Relaxed surfaces of ZnSe (P63mc)

Miller indices refer to the conventional cell with roughly a = 4.0 Å, c = 6.5 Å. A slab's termination, or an adsorbate's site, needn't be the most stable one. Unless it was free, the lattice is the bulk crystal's, which may come from another functional.

A (10-14) slab (28 Se and 28 Zn atoms), relaxed in r2SCAN+rVV10 with the first 20 atoms held:
56
Lattice="7.962 0 0 0 15.2647 0 0 0 24.287" pbc="T T F"
Se 1.99 12.526 10.657
Se 5.971 12.526 10.657
Zn 0 13.919 10.912
Zn 3.981 13.919 10.912
Zn 1.99 5.248 11.404
Zn 5.971 5.248 11.404
Se 1.99 2.817 11.643
Se 5.971 2.817 11.643
Se 0 9.411 12.135
Se 3.981 9.411 12.135
Zn 1.99 10.804 12.39
Zn 5.971 10.804 12.39
Zn 0 2.134 12.883
Zn 3.981 2.134 12.883
Se 0 14.967 13.121
Se 3.981 14.967 13.121
Se 1.99 6.297 13.614
Se 5.971 6.297 13.614
Zn 0 7.69 13.868
Zn 3.981 7.69 13.868
Se 7.952 11.863 6.952
Se 3.973 12.399 7.172
Se 1.984 3.543 7.494
Se 5.976 3.531 7.512
Zn 7.934 13.886 7.86
Zn 2.155 11.294 8.089
Zn 5.79 11.294 8.095
Zn 3.98 4.475 8.391
Zn 7.96 4.462 8.425
Se 1.994 8.911 8.524
Se 5.959 8.911 8.525
Zn 2.155 1.678 8.959
Se 3.998 0.253 9.076
Zn 5.811 1.735 9.076
Se 0 0.488 9.238
Zn 3.976 8.486 9.715
Zn 7.958 8.533 9.706
Se 3.979 5.965 10.247
Se 0.001 5.984 10.25
Zn 1.985 3.966 14.136
Zn 5.975 4.026 14.257
Zn 1.993 14.332 14.403
Zn 5.969 14.37 14.407
Se 1.992 11.825 14.695
Se 5.97 11.888 14.65
Zn 4.014 10.685 15.193
Zn 7.928 10.684 15.18
Se 0.012 3.2 15.266
Se 3.968 3.196 15.251
Zn 0.002 0.969 16.147
Zn 3.978 0.966 16.139
Se 4.233 8.55 16.224
Se 7.708 8.552 16.221
Zn 1.99 8.447 16.263
Se 1.99 15.1 16.724
Se 5.971 15.117 16.735
